Relaxed crystal structures

Ta2MnB4 (Immm), relaxed in r2SCAN:
{"group": "Immm", "cell": {"a": 3.301, "b": 3.07, "c": 13.807}, "sites": [["Mn", "2a", 0, 0, 0], ["Ta", "4j", 0.5, 0, 0.3174], ["B", "4i", 0, 0, 0.4381], ["B", "4j", 0.5, 0, 0.1327]]}
